Relaxed point defects in Pb4PtTi3O12 (I4mm)

Each is one defect in a periodic cell, named by the atoms that it adds and removes. Nearby atoms may have rearranged, and its site needn't be the most stable one. Unless it was free, the lattice is the bulk crystal's, which may come from another functional.

Tl in place of one Pb atom (O48Pb15Pt4Ti12Tl, charge +1), loosely relaxed in r2SCAN:
80
Lattice="-7.8164 7.8164 0 7.8164 7.8164 0 0 7.8164 -8.3349" pbc="T T T"
Pt 0.041 7.858 -8.312
O -1.971 11.717 -8.29
O 3.89 13.644 -8.284
O -3.948 13.658 -8.298
O -1.982 19.555 -8.275
Pt -0.006 15.626 -8.247
O 5.84 15.655 -8.167
O 0.096 21.472 -8.184
Ti 0.034 11.717 -8.058
O 0.047 13.616 -8.147
O -2.017 15.621 -8.126
Ti -3.911 15.673 -8.075
Ti 3.876 11.696 -7.973
Ti 3.945 15.653 -8.02
Ti 0.012 19.565 -8.006
Ti -3.918 11.718 -7.945
O 0.334 8.133 -6.362
O 0.14 11.47 -6.266
O 0.093 15.706 -6.259
O -4.174 15.776 -6.277
O 3.731 11.558 -6.165
O -3.957 11.681 -6.164
O 3.806 15.669 -6.231
O 0.045 19.441 -6.224
Pb -1.796 9.678 -5.863
Pb -1.842 13.804 -5.872
Pb 1.878 13.823 -5.862
Pb -5.953 13.856 -5.882
Pb -1.834 17.504 -5.852
Pb 5.895 13.731 -5.795
Pb 1.85 17.477 -5.846
Tl 1.878 9.68 -5.63
O -0.025 5.902 -4.273
O -1.916 7.799 -4.272
O -1.903 11.728 -4.253
O 5.896 11.736 -4.263
O -3.885 13.731 -4.262
O -0.003 13.682 -4.26
O 3.945 13.715 -4.254
O -1.959 15.638 -4.264
O 3.796 9.73 -4.189
O 1.908 11.632 -4.164
O 1.904 7.768 -4.062
O -3.889 9.732 -4.079
O -0.035 9.72 -4.075
O -5.903 11.742 -4.068
Pt -3.9 11.735 -4.119
Pt 3.895 11.713 -4.118
O 1.925 15.618 -4.105
O -0.011 17.555 -4.115
Ti 0.025 3.936 -3.886
Ti -3.886 7.84 -3.872
Ti 3.912 7.774 -3.858
Ti -0.03 11.733 -3.87
Ti -0.011 15.627 -3.804
Ti -0.018 7.801 -3.735
O -0.08 4.005 -2.091
O 3.983 7.744 -2.078
O -3.797 7.753 -2.082
O -3.799 11.813 -2.131
O -0.064 11.79 -2.083
O 4.013 11.807 -2.136
O -0.092 7.733 -1.954
O -0.114 15.526 -2.02
Pb -5.765 9.877 -1.755
Pb -2.101 5.726 -1.695
Pb 2.072 5.792 -1.654
Pb -2.018 9.927 -1.685
Pb 5.782 9.92 -1.698
Pb 2.062 13.589 -1.664
Pb 2.019 9.842 -1.626
Pb -2.077 13.567 -1.642
O 0 2.008 -0.244
O -5.808 7.859 -0.247
O 1.989 3.879 -0.093
O 1.994 7.834 -0.089
O -3.894 9.809 -0.092
O -0.011 9.81 -0.087
O 3.913 9.793 -0.042
O 1.977 11.692 -0.041

Tl in place of one Pb atom (O48Pb15Pt4Ti12Tl, atomic moments summing to 0.9 μB), relaxed in r2SCAN:
80
Lattice="-7.8164 7.8164 0 7.8164 7.8164 0 0 7.8164 -8.3349" pbc="T T T"
Pt 0.006 7.821 -8.287
O -1.982 11.726 -8.322
O 0.041 13.63 -8.266
O 3.89 13.645 -8.326
Pt 0.002 15.634 -8.278
O -1.985 19.544 -8.313
O 0.045 21.45 -8.268
O -2.001 15.631 -8.247
O 5.819 15.632 -8.247
Ti -3.918 11.719 -7.95
Ti 0.002 11.749 -8.028
Ti 3.892 11.713 -7.962
Ti -3.882 15.639 -8.046
Ti 3.932 15.642 -8.045
Ti 0.004 19.557 -8.03
O 0.117 7.914 -6.318
O 0.093 15.703 -6.291
O 3.834 15.657 -6.252
O -3.939 11.707 -6.165
O 0.011 11.674 -6.238
O 3.846 11.679 -6.168
O -3.966 15.629 -6.248
O 0.034 19.472 -6.244
Tl 1.869 9.674 -5.914
Pb 1.836 17.46 -5.851
Pb -1.814 9.688 -5.831
Pb -5.945 13.835 -5.843
Pb -1.881 13.774 -5.812
Pb 1.863 13.821 -5.841
Pb 5.921 13.757 -5.802
Pb -1.834 17.49 -5.832
O -0.025 5.89 -4.235
O -1.93 7.799 -4.236
O -1.908 11.74 -4.227
O 5.9 11.73 -4.249
O -3.867 13.724 -4.22
O -0.005 13.711 -4.207
O 3.929 13.718 -4.24
O -1.928 15.635 -4.212
O -0.005 17.558 -4.159
O 1.921 7.754 -4.084
O -3.887 9.726 -4.107
O -0.051 9.734 -4.096
O 3.905 9.726 -4.129
Pt -3.903 11.729 -4.112
O 1.907 11.728 -4.096
Pt 3.901 11.719 -4.122
O -5.907 11.751 -4.085
O 1.925 15.627 -4.148
Ti 0.026 3.927 -3.885
Ti -3.895 7.841 -3.871
Ti 3.898 7.829 -3.861
Ti 0.022 11.721 -3.876
Ti 0.006 7.829 -3.771
Ti -0.013 15.626 -3.785
O -0.068 3.945 -2.089
O -3.857 7.761 -2.081
O 3.954 7.772 -2.071
O -3.826 11.785 -2.124
O -0.054 11.764 -2.078
O 3.992 11.782 -2.135
O -0.057 7.769 -1.987
O -0.048 15.594 -1.997
Pb -2.087 5.737 -1.699
Pb 2.065 5.769 -1.668
Pb -5.783 9.859 -1.659
Pb -2.036 9.912 -1.683
Pb 2.038 9.862 -1.656
Pb 5.778 9.919 -1.682
Pb -2.083 13.55 -1.69
Pb 2.063 13.578 -1.667
O -0.002 1.994 -0.093
O 1.975 3.888 -0.053
O -5.819 7.837 -0.092
O 2 7.839 -0.081
O 0.004 9.815 -0.079
O -3.927 5.831 -0.001
O -3.904 9.796 -0.048
O 3.913 9.801 -0.039
O 1.982 11.707 -0.044
